Relaxed structures: amorphous Co67B24Si9

A learned potential made each cell by melting and quenching, and DFT then relaxed it at 0 K.

A cell of the glass, with its volume free (B24Co66Si9), relaxed in r2SCAN:
99
Lattice="9.7961 0 0 0 9.7961 0 0 0 9.7961" pbc="T T T"
B 7.179 4.997 0.489
Co 0.962 4.156 0.71
Co 4.713 4.36 0.743
Co 2.342 8.072 0.779
Co 0.391 6.656 0.93
Si 4.272 9.408 0.922
Co 0.468 9.662 0.915
Si 1.839 2.029 0.991
Co 6.859 2.973 0.957
Co 9.229 1.967 1.055
Co 4.186 1.847 1.203
Co 4.804 6.787 1.189
Co 7.485 6.851 1.443
Co 2.699 5.907 1.545
Co 7.814 9.789 1.612
B 9.141 8.218 1.842
Co 8.604 4.606 1.928
B 6.208 1.255 2
Co 2.975 3.781 2.318
Co 6.257 4.867 2.302
Co 2.339 0.226 2.379
Si 6.061 8.56 2.412
B 9.173 6.582 2.711
Co 0.655 2.872 2.871
Co 7.921 2.479 3.023
Co 5.369 2.881 2.993
Co 3.622 8.031 2.992
Co 0.853 5.182 3.064
Co 0.983 7.8 3.114
Co 4.705 0.48 3.201
Co 9.759 0.452 3.24
B 7.667 6.059 3.383
Co 5.723 6.608 3.533
Co 8.154 8.207 3.625
Co 3.065 2.048 3.836
Si 7.3 0.543 3.925
Si 2.682 6.135 3.88
B 9.027 3.787 4.218
B 2.324 3.97 4.25
Co 4.332 4.603 4.311
Co 7.023 4.536 4.596
Co 1.807 9.56 4.734
Co 9.126 6.237 4.815
Co 5.8 8.803 4.755
B 3.784 8.958 4.794
B 0.029 8.233 4.91
Co 0.595 2.066 4.976
Si 5.45 2.796 5.23
Co 4.129 7.005 5.327
Co 0.821 4.455 5.425
Co 7.918 2.298 5.463
B 6.031 6.33 5.457
Co 4.191 0.864 5.681
Co 1.536 7.139 5.663
Co 9.094 0.049 5.772
Si 7.576 7.901 5.799
Co 2.969 2.967 6.074
Si 6.449 0.7 6.247
Co 2.85 5.247 6.382
B 6.998 3.682 6.564
Co 5.207 4.868 6.645
Co 1.694 0.968 6.782
B 9.468 1.802 6.841
B 1.036 2.962 6.8
B 0.085 5.784 6.824
Co 7.532 5.793 6.75
Co 3.122 8.762 6.782
B 1.152 8.803 7.044
Co 5.667 7.504 7.137
Co 9.309 7.68 7.127
Co 8.951 3.842 7.172
B 3.606 6.87 7.266
B 3.453 1.302 7.517
Co 5.201 2.397 7.468
Co 7.438 9.252 7.803
Co 4.998 9.701 7.905
Co 7.807 1.882 8.048
Co 1.301 4.561 8.012
Co 1.689 7.003 8.109
Co 9.71 0.168 8.189
B 7.481 7.287 8.204
Co 6.755 4.027 8.502
B 4.73 4.124 8.459
Co 0.674 2.302 8.708
Co 3.531 5.572 8.8
Co 8.864 5.818 8.864
Co 3.065 3.004 8.951
Co 5.972 6.109 9.049
Co 3.988 7.905 8.955
B 1.02 8.568 9.032
B 4.292 1.352 9.069
Co 2.485 0.389 9.17
B 5.298 2.757 9.45
B 8.199 0.405 9.511
Si 8.758 3.635 9.461
B 1.765 5.701 9.607
Co 8.751 8.204 9.576
Co 6.23 0.943 9.68
Co 6.282 8.376 9.721

A cell of the glass, with its volume free (B24Co68Si9), relaxed in r2SCAN:
101
Lattice="9.866 0 0 0 9.866 0 0 0 9.866" pbc="T T T"
Co 8.551 8.545 0.271
B 2.886 8.634 0.273
Co 9.584 2.186 0.457
Si 4.952 6.098 0.476
B 8.125 0.739 0.6
Co 5.036 8.564 0.64
Co 1.698 0.509 0.708
Co 2.264 6.607 0.66
Co 5.459 1.151 0.818
B 1.521 2.897 0.956
Co 7.243 4.619 1.239
B 7.985 6.611 1.216
B 3.635 0.159 1.281
Co 4.912 4.017 1.257
Si 0.748 8.228 1.48
Co 3.259 2.194 1.609
Co 2.29 4.551 1.854
Co 9.536 0.311 2.03
Co 9.78 5.69 1.973
Co 7.066 9.62 2.05
Co 7.696 2.123 2.13
B 0.99 1.861 2.237
Co 6.265 7.143 2.168
Co 2.946 8.319 2.264
Co 9.665 3.522 2.425
B 5.805 1.513 2.682
Co 3.976 6.009 2.686
B 5.831 5.228 2.773
Co 8.64 7.817 2.755
B 3.954 3.605 2.873
Co 4.829 9.615 2.899
Co 2.253 0.61 3.114
Co 1.557 6.587 3.172
Co 6.004 3.353 3.354
Co 7.868 5.407 3.357
B 4.49 7.763 3.53
Co 2.207 3.136 3.787
Co 0.75 8.639 3.813
Si 8.654 0.155 4.04
Co 4.214 1.803 4.038
B 2.468 5.143 4.073
Co 0.312 1.848 4.181
B 9.481 6.638 4.183
Si 6.842 8.378 4.165
Co 6.563 0.88 4.381
Co 8.112 3.069 4.413
Co 0.378 4.675 4.494
Co 5.692 6.454 4.504
Co 4.229 4.384 4.705
Si 2.858 9.004 4.676
B 2.229 1.403 4.931
Co 3.396 6.732 5.059
Si 6.602 4.574 5.236
Co 4.966 8.732 5.361
B 3.239 2.771 5.539
Co 8.805 8.241 5.51
Co 8.432 5.736 5.742
Co 1 6.819 5.692
Co 5.565 2.66 5.809
Co 0.93 9.858 5.832
B 9.458 3.159 5.884
B 5.365 0.728 5.962
Co 8.713 1.312 6.028
Co 2.29 4.801 6.113
Co 3.455 0.876 6.439
Co 1.429 2.501 6.486
Co 6.701 7.211 6.636
B 4.608 7.28 6.682
Co 6.988 9.626 6.656
Co 5.099 5.356 6.841
Co 2.688 8.358 6.92
Co 7.572 3.463 7.062
B 3.231 6.303 7.099
B 0.618 8.218 7.091
Co 0.051 4.611 7.169
Co 3.792 3.345 7.332
B 7.271 5.488 7.597
Co 8.979 6.977 7.661
Si 5.007 9.143 7.655
B 7.672 1.38 7.793
Co 9.135 9.59 7.836
Co 5.643 1.617 7.898
B 1.829 4.04 7.939
Si 1.505 0.596 7.984
Co 9.486 2.383 8.089
Co 1.531 6.274 8.079
B 7.579 8.291 8.122
Co 5.921 4.366 8.821
Co 3.857 7.394 8.757
Co 3.593 0.292 9.014
Co 2.155 2.453 9.033
Co 8.425 4.56 9.1
Co 3.331 4.886 9.13
Co 1.118 8.462 9.071
Co 6.756 9.735 9.194
Co 6.937 6.754 9.32
Si 4.353 2.658 9.44
Co 7.254 2.452 9.509
B 9.778 0.248 9.679
Co 0.888 4.468 9.741
Co 9.632 6.49 9.778

A cell of the glass, with its volume free (B24Co66Si9), relaxed in r2SCAN:
99
Lattice="9.7916 0 0 0 9.7916 0 0 0 9.7916" pbc="T T T"
Co 1.879 6.27 0.057
Co 7.651 4.895 0.205
Co 4.364 5.593 0.18
Co 8.268 8.502 0.21
Co 5.99 2.897 0.297
Co 4.342 9.655 0.581
Co 7.003 0.732 0.669
Co 0.361 0.718 0.759
B 7.645 6.743 0.839
Si 6.04 8.104 0.849
B 2.419 0.743 0.947
Co 3.736 2.178 1.1
Co 8.439 2.784 1.12
B 0.62 2.856 1.136
Co 2.473 4.232 1.145
Co 9.684 6.7 1.292
Co 1.959 8.588 1.411
B 5.298 1.345 1.758
B 6.821 3.959 1.852
Co 6.054 5.953 1.914
Co 4.047 7.525 1.953
B 3.867 5.555 2.198
Co 4.839 3.865 2.264
Si 9.502 8.826 2.263
Co 1.766 2.108 2.548
Co 1.948 6.312 2.548
Co 0.283 4.31 2.577
Si 8.208 5.506 2.581
Co 6.826 2.052 2.719
Co 7.645 7.748 2.684
Co 5.722 9.467 2.733
Co 3.429 0.346 2.787
B 1.299 0.152 2.888
Co 9.301 1.431 3.02
B 3.688 2.487 3.105
B 8.39 3.286 3.281
Co 2.578 4.195 3.532
B 4.503 8.215 3.72
Si 7.617 0.01 3.871
Co 6.56 4.319 3.88
Co 0.064 6.786 3.926
Co 2.338 8.341 3.899
Co 4.728 6.157 3.98
B 6.887 6.368 4.056
B 1.145 1.09 4.449
B 0.89 4.993 4.409
Si 5.469 1.867 4.509
Co 0.033 9.223 4.607
Co 4.496 3.89 4.737
Co 2.894 1.968 4.838
Co 0.488 3.008 4.805
Co 6.282 8.109 4.816
Co 7.846 2.088 4.925
Co 8.605 4.749 4.853
Co 2.373 6.233 5
Co 4.348 9.722 4.965
B 1.028 7.726 5.621
Si 4.086 7.61 5.742
Si 2.242 4.002 5.956
Co 6.357 5.913 6.024
Co 8.382 7.24 5.987
Co 2.105 9.641 6.042
Co 7.853 9.563 6.212
Co 9.757 1.272 6.344
Co 6.553 3.496 6.316
Co 0.455 5.832 6.306
B 8.713 3.216 6.38
B 3.863 1.114 6.485
Co 4.055 5.387 6.478
Co 5.874 1.038 6.625
B 6.454 7.984 6.838
Co 4.31 3.088 6.91
B 7.728 1.742 6.958
Co 2.233 1.936 7.213
Co 0.222 8.796 7.211
Co 8.168 5.032 7.347
Co 2.215 7.255 7.442
Co 4.147 9.163 7.45
Co 0.521 3.54 7.51
Co 4.884 6.934 7.858
B 8.109 8.366 7.881
B 1.082 5.448 8.147
B 0.693 1.054 8.255
Co 2.81 4.492 8.268
Co 5.763 4.565 8.287
Co 8.556 0.616 8.496
B 6.633 1.516 8.505
Co 7.97 3.036 8.481
Co 6.315 9.198 8.506
Co 4.465 1.518 8.629
Co 9.365 6.659 8.555
Co 7.003 6.763 8.593
Co 2.3 9.746 8.8
B 9.652 2.334 9.301
Co 1.916 2.384 9.421
Si 3.504 7.786 9.413
Si 0.66 8.379 9.425
B 4.097 3.53 9.479
Co 0.208 4.446 9.714

A cell of the glass, with its volume free (B24Co68Si9), relaxed in r2SCAN:
101
Lattice="9.863 0 0 0 9.863 0 0 0 9.863" pbc="T T T"
Co 5.464 2.044 0.034
Co 3.056 2.681 0.036
Co 4.869 9.438 0.03
B 6.685 0.41 0.099
Co 0.583 6.378 0.125
Co 8.657 4.466 0.176
B 6.117 6.737 0.318
Co 0.631 2.937 0.582
Co 8.419 9.558 0.619
Co 8.26 6.955 0.667
B 6.841 3.417 0.775
B 6.89 5.214 0.835
B 6.655 8.489 0.933
Co 0.771 8.773 0.897
B 3.534 4.3 1.198
Co 4.018 6.274 1.24
B 4.996 7.927 1.311
B 8.706 2.733 1.63
Co 1.798 5.244 1.657
Co 1.709 0.964 1.798
B 9.497 5.529 1.755
Si 4.157 1.319 1.858
Co 7.061 1.581 1.976
Co 3.15 8.714 1.953
Co 5.264 3.439 2.246
Co 6.383 6.648 2.238
B 0.368 2.38 2.426
Co 2.422 3.093 2.426
Co 7.651 4.281 2.49
Co 5.618 9.416 2.538
Co 0.665 7.253 2.644
Co 7.94 8.504 2.557
B 2.662 6.802 2.653
Co 9.448 0.406 2.754
Co 3.791 4.981 3.221
Co 0.255 4.354 3.285
Co 8.412 6.319 3.411
Co 4.521 7.295 3.456
Co 8.672 2.458 3.82
B 3.825 2.891 3.798
B 1.863 5.613 3.76
Co 5.374 1.645 3.899
B 6.69 3.33 4.047
Co 1.554 9.574 3.983
Si 3.866 9.575 4.029
Si 7.341 0.353 4.125
Co 6.12 5.335 4.146
Si 1.206 1.969 4.288
Co 6.565 7.969 4.412
Si 9.247 8.293 4.394
Co 2.39 7.468 4.593
Co 2.375 3.89 4.799
Co 8.34 4.544 5.068
Co 0.431 6.155 5.12
B 7.441 6.424 5.2
Co 9.395 0.667 5.29
Co 3.376 1.616 5.434
Co 4.896 3.548 5.397
Co 4.105 5.848 5.359
B 4.409 7.935 5.456
Co 7.059 2.097 5.69
Co 5.473 9.793 5.71
Co 0.278 3.207 6.089
Co 0.656 8.456 6.163
Co 2.926 9.328 6.154
B 5.18 1.836 6.427
Si 6.513 4.913 6.407
Co 7.821 9.106 6.529
Si 2.176 5.18 6.593
Co 5.945 7.164 6.616
B 9.784 5.169 6.753
Co 8.432 6.687 6.847
Co 1.377 1.171 6.873
Co 3.182 7.199 7.102
Co 8.651 1.642 7.302
Co 2.781 3.171 7.276
B 9.661 9.79 7.367
Co 4.527 5.015 7.503
Co 8.343 4.023 7.556
Co 0.989 6.699 7.682
Si 4.723 8.849 7.676
Co 6.173 3.106 7.806
Co 6.299 0.742 7.924
Co 3.869 1.117 7.962
Co 1.743 9.007 8.168
Co 0.797 4.363 8.394
B 8.174 0.098 8.503
B 4.326 3.218 8.495
B 1.498 2.417 8.586
B 9.567 2.775 8.646
Co 6.941 5.727 8.619
B 9.087 5.858 8.569
Co 9.328 8.209 8.638
Co 6.882 8.246 8.744
Co 4.719 6.92 8.861
Co 0.298 0.815 9.17
Co 2.828 5.234 9.158
Co 7.957 2.056 9.59
Co 2.594 7.563 9.699
Si 2.683 0.316 9.81
Co 5.151 4.496 9.84
